Relaxed crystal structures

VB (R-3m), relaxed in r2SCAN:
{"group": "R-3m", "cell": {"a": 2.929, "c": 15.424}, "sites": [["V", "6c", 0, 0, 0.0957], ["B", "6c", 0, 0, 0.3355]]}

CrB (I41/amd), relaxed in r2SCAN:
{"group": "I4_1/amd", "origin": 2, "cell": {"a": 2.907, "c": 15.594}, "sites": [["Cr", "8e", 0, 0.25, 0.0724], ["B", "8e", 0, 0.25, 0.2174]]}
